Relaxed point defects in CoAsS (P213)

Each is one defect in a periodic cell, named by the atoms that it adds and removes. Nearby atoms may have rearranged, and its site needn't be the most stable one. Unless it was free, the lattice is the bulk crystal's, which may come from another functional.

S in place of one Co atom (As16Co15S17, charge +3), loosely relaxed in r2SCAN:
48
Lattice="5.5606 -5.5606 -5.5606 5.5606 5.5606 -5.5606 5.5606 -5.5606 5.5606" pbc="T T T"
S 11.825 -0.738 -8.791
Co 11.09 -2.741 -8.369
Co 8.324 -0.027 -8.294
S 9.011 -2.115 -7.684
S 13.256 -4.889 -6.224
As 6.241 -2.128 -6.232
As 11.775 -2.086 -6.199
S 7.703 0.651 -6.223
Co 8.403 -2.828 -5.604
Co 11.17 -5.525 -5.509
Co 5.605 0.055 -5.536
S 10.479 -3.449 -4.895
As 9.01 -0.68 -4.898
As 7.661 -3.465 -3.475
As 13.24 -3.44 -3.454
S 11.779 -6.221 -3.43
S 6.24 -0.644 -3.446
As 7.684 2.103 -3.45
Co 11.102 -8.29 -2.824
Co 11.076 -2.754 -2.834
Co 5.529 -2.71 -2.832
Co 8.307 -0.052 -2.752
Co 8.299 -5.606 -2.728
Co 2.758 -0.04 -2.748
S 9.001 -7.674 -2.119
As 4.904 -4.866 -2.114
As 10.45 -4.898 -2.112
S 3.449 -2.11 -2.128
S 8.986 -2.139 -2.141
As 4.93 0.664 -2.102
As 11.838 -2.283 -0.727
As 6.224 -2.096 -0.683
S 2.334 0.712 -0.734
S 7.679 -4.882 -0.649
Co 8.366 -2.823 -0.059
S 11.018 -0.143 -0.122
Co 8.368 -8.351 -0.046
Co 2.83 -2.815 -0.037
Co 5.584 -5.504 0.051
S 4.907 -3.431 0.641
S 10.381 -8.83 0.702
As 9.012 -6.207 0.652
S 10.455 -3.437 0.663
As 3.452 -0.673 0.674
As 8.818 -0.729 0.707
S 6.23 -6.221 2.122
As 7.686 -3.447 2.102
As 4.854 -4.839 3.258

S in place of one Co atom (As16Co15S17, charge +2, atomic moments summing to 0.9 μB), relaxed in r2SCAN:
48
Lattice="5.5606 -5.5606 -5.5606 5.5606 5.5606 -5.5606 5.5606 -5.5606 5.5606" pbc="T T T"
S 11.826 -0.741 -8.802
Co 11.087 -2.75 -8.349
Co 8.321 -0.031 -8.295
S 9.009 -2.117 -7.681
S 13.256 -4.881 -6.222
As 6.238 -2.122 -6.226
As 11.774 -2.09 -6.205
S 7.704 0.654 -6.223
Co 8.399 -2.821 -5.607
Co 11.17 -5.529 -5.51
Co 5.607 0.054 -5.538
As 9.008 -6.227 -4.888
S 10.477 -3.448 -4.89
As 9.011 -0.68 -4.901
S 4.895 2.13 -4.891
As 7.659 -3.47 -3.478
As 13.24 -3.439 -3.457
S 11.778 -6.223 -3.428
S 6.24 -0.649 -3.446
As 7.68 2.105 -3.445
Co 11.104 -8.293 -2.822
Co 11.083 -2.756 -2.832
Co 5.525 -2.713 -2.826
Co 2.788 -0.042 -2.756
Co 8.307 -0.048 -2.758
Co 8.309 -5.605 -2.722
S 9.005 -7.673 -2.119
As 4.909 -4.878 -2.118
As 10.452 -4.893 -2.112
S 3.451 -2.113 -2.129
S 8.983 -2.14 -2.144
As 4.928 0.663 -2.102
As 11.833 -2.275 -0.728
As 6.221 -2.098 -0.683
S 2.326 0.705 -0.742
S 7.68 -4.88 -0.65
Co 8.359 -2.82 -0.056
S 11.007 -0.14 -0.132
Co 8.364 -8.337 -0.045
Co 2.827 -2.812 -0.038
Co 5.583 -5.506 0.051
S 4.904 -3.431 0.643
S 10.372 -8.826 0.706
As 9.016 -6.204 0.654
As 8.827 -0.724 0.7
S 6.233 -6.223 2.126
As 7.694 -3.454 2.101
As 4.854 -4.849 3.267

S in place of one Co atom (As16Co15S17, charge +4, atomic moments summing to 0.9 μB), loosely relaxed in r2SCAN:
48
Lattice="5.5606 -5.5606 -5.5606 5.5606 5.5606 -5.5606 5.5606 -5.5606 5.5606" pbc="T T T"
S 11.828 -0.744 -8.779
Co 11.088 -2.743 -8.375
Co 8.319 -0.03 -8.294
S 9.011 -2.117 -7.687
As 6.251 -2.121 -6.244
As 11.772 -2.087 -6.198
S 7.703 0.65 -6.226
Co 8.395 -2.838 -5.61
Co 11.176 -5.524 -5.506
Co 5.606 0.062 -5.536
S 10.481 -3.45 -4.887
As 9.011 -0.68 -4.898
As 7.662 -3.468 -3.473
As 7.687 2.102 -3.45
S 11.778 -6.218 -3.431
As 13.232 -3.443 -3.448
S 6.245 -0.647 -3.446
Co 11.103 -8.292 -2.825
Co 5.522 -2.72 -2.842
Co 11.074 -2.748 -2.83
Co 8.296 -5.607 -2.726
Co 8.303 -0.054 -2.748
Co 2.746 -0.04 -2.739
S 9.004 -7.676 -2.12
As 4.895 -4.875 -2.109
As 10.447 -4.895 -2.111
S 3.445 -2.114 -2.124
S 8.985 -2.139 -2.143
As 4.943 0.662 -2.097
S 7.674 -4.88 -0.653
As 11.84 -2.3 -0.726
As 6.224 -2.098 -0.681
S 2.391 0.713 -0.747
S 7.687 0.674 -0.675
Co 8.375 -2.827 -0.06
S 11.015 -0.141 -0.132
Co 8.372 -8.365 -0.041
Co 5.586 -5.501 0.049
Co 2.834 -2.817 -0.038
S 4.907 -3.433 0.641
S 10.359 -8.753 0.72
As 9.012 -6.191 0.656
S 10.451 -3.437 0.662
As 3.461 -0.688 0.687
As 8.802 -0.726 0.708
S 6.226 -6.226 2.109
As 7.685 -3.445 2.099
As 4.855 -4.843 3.254

S in place of one As atom (As35Co36S37, charge +1), relaxed in r2SCAN:
108
Lattice="0 -5.5606 -11.1212 -11.1212 0 5.5606 -5.5606 11.1212 0" pbc="T T T"
As -3.441 -3.452 -9.015
S -4.903 -0.656 -8.993
As -3.452 2.117 -9.018
S -4.915 4.909 -9.004
Co -5.593 -2.744 -8.365
Co -5.595 2.82 -8.379
Co -8.377 -0.04 -8.29
Co -2.803 -0.035 -8.302
Co -8.379 5.523 -8.303
As -6.225 -4.892 -7.67
S -2.092 -2.136 -7.69
As -6.224 0.673 -7.672
S -7.687 3.433 -7.684
As -6.231 6.221 -7.672
S -7.698 -2.132 -7.648
S -9.003 -4.916 -6.211
As -10.461 -2.11 -6.229
As -4.882 -2.108 -6.226
S -8.998 0.655 -6.216
S -3.43 0.658 -6.217
As -10.448 3.446 -6.23
As -4.892 3.452 -6.227
S -8.994 6.211 -6.215
Co -2.734 -2.818 -5.6
Co -13.867 2.74 -5.601
Co -8.303 2.738 -5.597
Co -11.087 -5.525 -5.525
Co -8.322 -2.829 -5.541
Co -11.083 0.041 -5.525
Co -5.52 0.041 -5.523
Co -11.083 5.596 -5.521
Co -5.527 5.601 -5.522
S -11.773 -3.443 -4.917
S -6.204 -3.442 -4.906
As -13.229 -0.664 -4.894
As -7.662 -0.653 -4.893
As -2.11 -0.663 -4.889
S -11.779 2.125 -4.913
S -6.217 2.126 -4.909
As -13.23 4.891 -4.903
As -7.673 4.891 -4.888
S -6.22 7.683 -4.907
As -3.45 2.112 -3.453
S -8.981 -3.422 -3.424
S -4.911 -0.66 -3.435
S -10.463 -0.642 -3.442
As -9.007 2.111 -3.446
S -10.465 4.902 -3.438
S -4.911 4.901 -3.434
As -9.009 7.673 -3.45
Co -11.101 -2.76 -2.827
Co -5.62 -2.75 -2.824
Co -11.157 2.828 -2.82
Co -5.6 2.816 -2.818
Co -13.948 5.578 -2.761
Co -5.6 8.376 -2.822
Co -8.381 -0.059 -2.747
Co -2.819 -0.037 -2.744
Co -8.38 5.522 -2.739
S -7.713 -2.151 -2.152
As -11.786 0.68 -2.109
As -6.228 0.665 -2.11
S -7.687 3.435 -2.118
S -13.251 3.469 -2.141
As -11.775 6.229 -2.105
As -6.23 6.23 -2.111
S -7.69 8.997 -2.124
As -10.454 -2.103 -0.653
S -8.996 0.651 -0.654
S -3.434 0.653 -0.656
As -4.89 3.448 -0.664
As -10.447 3.451 -0.664
S -8.994 6.21 -0.651
S -3.436 6.214 -0.657
As -10.457 9.008 -0.667
As -4.894 9.005 -0.671
S -14.564 6.221 -0.645
Co -13.871 8.301 -0.062
Co -11.086 0.044 0.04
Co -5.525 0.037 0.04
Co -8.302 2.742 -0.029
Co -2.743 2.743 -0.036
Co -13.866 2.756 -0.044
Co -11.085 5.599 0.041
Co -5.524 5.599 0.04
Co -8.308 8.299 -0.039
S -11.779 2.13 0.65
S -11.783 7.685 0.648
As -7.671 -0.666 0.666
S -6.216 2.125 0.658
As -13.231 4.897 0.672
As -7.668 4.891 0.679
S -6.221 7.685 0.651
As -7.675 10.451 0.667
S -10.47 -0.658 2.127
As -9.013 2.106 2.119
S -10.469 4.903 2.127
As -14.57 7.673 2.107
As -9.01 7.669 2.11
S -10.467 10.464 2.125
Co -11.158 2.816 2.743
Co -11.158 8.379 2.739
Co -8.377 -0.038 2.82
Co -13.94 5.525 2.816
As -11.793 0.67 3.447
S -13.25 3.437 3.435
As -11.79 6.234 3.446
S -13.247 8.996 3.432

As in place of one S atom (As37Co36S35, charge -1), relaxed in r2SCAN:
108
Lattice="0 -5.5606 -11.1212 -11.1212 0 5.5606 -5.5606 11.1212 0" pbc="T T T"
As -3.45 -3.448 -9.008
S -4.909 -0.657 -8.991
As -3.448 2.111 -9.002
S -4.91 4.896 -8.992
Co -5.597 -2.742 -8.379
Co -5.598 2.816 -8.375
Co -8.378 -0.034 -8.302
Co -2.818 -0.037 -8.298
Co -8.377 5.526 -8.302
As -6.23 -4.887 -7.67
S -7.686 -2.122 -7.687
S -2.127 -2.122 -7.684
As -6.23 0.671 -7.665
S -7.687 3.439 -7.687
As -6.226 6.233 -7.671
S -8.995 -4.907 -6.217
As -10.451 -2.111 -6.225
As -4.887 -2.114 -6.223
S -8.995 0.659 -6.215
S -3.434 0.652 -6.211
As -4.888 3.45 -6.224
As -10.449 3.457 -6.226
S -8.991 6.219 -6.213
Co -8.312 -2.821 -5.612
Co -2.733 -2.818 -5.599
Co -13.862 2.743 -5.585
Co -8.306 2.758 -5.603
Co -11.087 -5.524 -5.521
Co -11.087 0.041 -5.518
Co -5.526 0.037 -5.517
Co -11.085 5.605 -5.521
Co -5.52 5.601 -5.519
S -11.786 -3.436 -4.91
S -6.218 -3.428 -4.901
As -13.231 -0.67 -4.883
As -7.679 -0.667 -4.872
As -2.105 -0.67 -4.888
S -11.776 2.131 -4.903
S -6.22 2.129 -4.906
As -13.233 4.897 -4.884
As -7.666 4.898 -4.887
S -6.213 7.688 -4.906
As -9.024 -3.464 -3.465
As -9.015 2.137 -3.463
As -8.983 7.662 -3.457
S -10.463 -0.656 -3.429
S -4.902 -0.663 -3.431
As -3.449 2.109 -3.448
S -10.467 4.909 -3.431
S -4.904 4.906 -3.43
Co -11.172 -2.751 -2.824
Co -5.541 -2.754 -2.83
Co -8.393 0.017 -2.752
Co -11.158 2.828 -2.817
Co -5.594 2.819 -2.815
Co -5.593 8.379 -2.802
Co -2.814 -0.035 -2.741
Co -13.944 5.51 -2.745
Co -8.362 5.527 -2.74
As -7.657 -2.095 -2.092
As -11.786 0.674 -2.113
As -6.237 0.672 -2.116
S -13.248 3.436 -2.117
S -7.686 3.445 -2.124
As -6.224 6.236 -2.107
As -11.792 6.252 -2.117
S -7.677 8.999 -2.121
As -10.431 -2.118 -0.67
S -8.992 0.661 -0.66
S -3.437 0.652 -0.655
As -4.89 3.448 -0.665
As -10.45 3.455 -0.669
S -14.55 6.222 -0.651
S -8.992 6.22 -0.655
As -10.45 9.005 -0.674
As -4.886 9.009 -0.659
S -3.432 6.211 -0.645
Co -11.08 0.038 0.038
Co -5.527 0.037 0.036
Co -13.865 2.74 -0.033
Co -8.306 2.746 -0.036
Co -2.745 2.739 -0.035
Co -11.087 5.605 0.039
Co -5.524 5.598 0.042
Co -13.876 8.29 0.02
Co -8.303 8.305 -0.033
S -6.22 2.124 0.65
As -7.675 -0.674 0.672
S -11.776 2.126 0.652
As -13.235 4.896 0.675
As -7.673 4.896 0.672
S -11.786 7.689 0.659
S -6.216 7.684 0.656
As -7.673 10.454 0.671
S -10.462 -0.658 2.13
As -9.008 2.111 2.108
S -10.47 4.907 2.128
As -14.578 7.664 2.139
As -9.012 7.674 2.11
S -10.47 10.465 2.126
Co -11.156 2.818 2.743
Co -11.156 8.379 2.748
Co -8.376 -0.035 2.823
Co -13.938 5.521 2.833
As -11.786 0.672 3.449
S -13.246 3.432 3.441
As -11.791 6.235 3.453
S -13.247 8.997 3.453
